Relaxed surfaces of Zn2GaRhMn2O8 (P43212)

Miller indices refer to the conventional cell with roughly a = 8.2 Å, c = 8.8 Å. A slab's termination, or an adsorbate's site, needn't be the most stable one. Unless it was free, the lattice is the bulk crystal's, which may come from another functional.

A (100) slab with H added as an adsorbate (4 Ga, 1 H, 8 Mn, 32 O, 4 Rh and 8 Zn atoms, net moment 1 μB), relaxed in RPBE with the first 29 atoms held:
57
Lattice="8.4091 0 0 0 9.0041 0 0 0 22.7169" pbc="T T F"
O 1.226 4.237 6.378
Zn 0.095 5.638 6.404
O 7.386 7.037 6.598
O 7.488 1.979 6.726
O 5.038 4.623 6.677
O 0.962 0.281 6.776
Mn 7.468 0.032 6.869
Mn 1.005 2.23 6.858
O 3.254 6.523 6.866
Rh 5.291 6.684 6.91
O 2.895 2.494 6.998
Ga 3.133 4.531 7.009
O 5.555 8.746 6.968
Zn 6.039 3.121 7.416
Zn 2.353 8.113 7.536
O 5.16 2.069 8.848
Ga 5.308 0.061 8.901
O 3.274 0.178 8.91
O 5.42 6.846 8.898
Rh 3.086 2.255 8.993
O 2.928 4.382 8.981
O 0.996 2.525 9.058
O 7.458 4.746 9.113
O 7.327 8.763 9.082
Mn 0.949 4.491 9.25
O 0.897 6.487 9.244
Mn 7.386 6.742 9.159
Zn 8.362 1.136 10.122
Zn 4.158 5.618 10.094
O 5.096 0.243 11.026
Mn 5.162 2.278 10.993
Mn 3.122 0.003 11.061
O 3.236 2.064 11.137
O 5.222 4.242 11.148
O 7.138 2.396 11.221
Rh 7.312 4.523 11.224
Ga 1.101 6.784 11.228
O 3.108 6.973 11.194
O 1.223 8.841 11.164
O 7.491 6.615 11.314
O 0.976 4.73 11.361
Zn 6.447 7.867 12.465
Zn 1.99 3.48 12.557
Ga 7.384 2.244 13.206
O 7.145 4.278 13.231
Mn 5.25 4.526 13.338
O 1.323 6.936 13.331
O 7.396 0.3 13.404
O 3.336 4.758 13.44
O 5.22 6.491 13.377
Mn 3.372 6.679 13.369
Rh 1.064 0.098 13.459
O 0.885 2.159 13.512
O 3.225 8.648 13.714
Zn 4.336 1.068 13.838
O 5.409 2.531 13.751
H 0.716 6.328 13.79

A (100) slab with H added as an adsorbate (4 Ga, 1 H, 8 Mn, 32 O, 4 Rh and 8 Zn atoms, net moment 1 μB), relaxed in RPBE with the first 29 atoms held:
57
Lattice="8.4091 0 0 0 9.0041 0 0 0 22.7169" pbc="T T F"
O 1.226 4.237 6.378
Zn 0.095 5.638 6.404
O 7.386 7.037 6.598
O 7.488 1.979 6.726
O 5.038 4.623 6.677
O 0.962 0.281 6.776
Mn 7.468 0.032 6.869
Mn 1.005 2.23 6.858
O 3.254 6.523 6.866
Rh 5.291 6.684 6.91
O 2.895 2.494 6.998
Ga 3.133 4.531 7.009
O 5.555 8.746 6.968
Zn 6.039 3.121 7.416
Zn 2.353 8.113 7.536
O 5.16 2.069 8.848
Ga 5.308 0.061 8.901
O 3.274 0.178 8.91
O 5.42 6.846 8.898
Rh 3.086 2.255 8.993
O 2.928 4.382 8.981
O 0.996 2.525 9.058
O 7.458 4.746 9.113
O 7.327 8.763 9.082
Mn 0.949 4.491 9.25
O 0.897 6.487 9.244
Mn 7.386 6.742 9.159
Zn 8.362 1.136 10.122
Zn 4.158 5.618 10.094
Mn 3.103 0.005 11.016
O 5.035 0.312 10.97
Mn 5.144 2.27 10.98
O 3.196 2.091 11.144
O 1.227 8.846 11.143
O 7.131 2.351 11.249
O 5.204 4.226 11.186
Rh 7.313 4.485 11.235
O 3.153 6.955 11.197
O 0.979 4.671 11.338
O 7.501 6.554 11.333
Ga 1.1 6.747 11.319
Zn 1.918 3.256 12.343
Zn 6.631 7.57 12.795
Ga 7.419 2.122 13.213
O 7.175 4.251 13.227
Mn 3.305 6.802 13.309
O 1.442 6.963 13.277
Rh 1.178 0.024 13.442
O 7.47 0.175 13.418
Mn 5.342 4.44 13.383
O 5.195 6.376 13.438
O 0.895 2.105 13.545
O 3.266 4.565 13.548
Zn 4.464 1.008 13.906
O 5.534 2.472 13.857
O 3.285 8.659 13.959
H 2.921 4.398 14.442

A (100) slab with H added as an adsorbate (4 Ga, 1 H, 8 Mn, 32 O, 4 Rh and 8 Zn atoms, net moment 1 μB), relaxed in RPBE with the first 29 atoms held:
57
Lattice="8.4091 0 0 0 9.0041 0 0 0 22.7169" pbc="T T F"
O 1.226 4.237 6.378
Zn 0.095 5.638 6.404
O 7.386 7.037 6.598
O 7.488 1.979 6.726
O 5.038 4.623 6.677
O 0.962 0.281 6.776
Mn 7.468 0.032 6.869
Mn 1.005 2.23 6.858
O 3.254 6.523 6.866
Rh 5.291 6.684 6.91
O 2.895 2.494 6.998
Ga 3.133 4.531 7.009
O 5.555 8.746 6.968
Zn 6.039 3.121 7.416
Zn 2.353 8.113 7.536
O 5.16 2.069 8.848
Ga 5.308 0.061 8.901
O 3.274 0.178 8.91
O 5.42 6.846 8.898
Rh 3.086 2.255 8.993
O 2.928 4.382 8.981
O 0.996 2.525 9.058
O 7.458 4.746 9.113
O 7.327 8.763 9.082
Mn 0.949 4.491 9.25
O 0.897 6.487 9.244
Mn 7.386 6.742 9.159
Zn 8.362 1.136 10.122
Zn 4.158 5.618 10.094
O 5.078 0.277 10.924
Mn 5.169 2.278 10.942
Mn 3.156 0.008 10.972
O 1.253 8.883 11.046
O 3.258 1.974 11.076
O 3.148 7.042 11.053
O 7.122 2.385 11.244
O 5.187 4.233 11.156
Rh 7.284 4.528 11.228
O 7.453 6.607 11.314
Ga 1.067 6.817 11.27
O 0.94 4.753 11.364
Zn 6.628 7.658 12.776
Zn 1.732 3.772 12.886
O 3.188 8.862 13.049
Ga 7.34 2.232 13.239
O 7.094 4.298 13.222
Mn 3.265 6.746 13.246
O 1.385 7.042 13.204
Rh 1.116 0.115 13.412
O 7.457 0.264 13.444
Mn 5.211 4.565 13.369
O 5.165 6.512 13.421
O 0.817 2.217 13.539
O 3.274 4.838 13.487
Zn 4.223 1.254 13.604
O 5.406 2.584 13.855
H 1.166 0.077 14.946

A (100) slab (4 Ga, 8 Mn, 32 O, 4 Rh and 8 Zn atoms), relaxed in RPBE with the first 29 atoms held:
56
Lattice="8.4091 0 0 0 9.0041 0 0 0 22.7169" pbc="T T F"
O 1.226 4.237 6.378
Zn 0.095 5.638 6.404
O 7.386 7.037 6.598
O 7.488 1.979 6.726
O 5.038 4.623 6.677
O 0.962 0.281 6.776
Mn 7.468 0.032 6.869
Mn 1.005 2.23 6.858
O 3.254 6.523 6.866
Rh 5.291 6.684 6.91
O 2.895 2.494 6.998
Ga 3.133 4.531 7.009
O 5.555 8.746 6.968
Zn 6.039 3.121 7.416
Zn 2.353 8.113 7.536
O 5.16 2.069 8.848
Ga 5.308 0.061 8.901
O 3.274 0.178 8.91
O 5.42 6.846 8.898
Rh 3.086 2.255 8.993
O 2.928 4.382 8.981
O 0.996 2.525 9.058
O 7.458 4.746 9.113
O 7.327 8.763 9.082
Mn 0.949 4.491 9.25
O 0.897 6.487 9.244
Mn 7.386 6.742 9.159
Zn 8.362 1.136 10.122
Zn 4.158 5.618 10.094
O 5.102 0.266 10.973
Mn 5.154 2.262 10.967
Mn 3.182 0.009 11.058
O 3.253 2.006 11.105
O 3.123 6.993 11.136
O 7.133 2.371 11.235
O 5.201 4.228 11.159
Rh 7.29 4.497 11.223
O 7.477 6.574 11.307
Ga 1.102 6.692 11.317
O 1.215 8.91 11.318
O 0.956 4.684 11.369
Zn 6.556 7.644 12.682
Zn 1.835 3.63 12.799
Ga 7.339 2.221 13.207
O 7.099 4.257 13.219
O 1.35 7.01 13.248
Rh 1.086 0.068 13.306
Mn 3.263 6.719 13.347
O 7.459 0.229 13.351
Mn 5.208 4.522 13.357
O 5.165 6.471 13.442
O 0.835 2.129 13.538
O 3.284 4.773 13.489
O 3.181 8.718 13.613
Zn 4.296 1.115 13.81
O 5.429 2.514 13.834
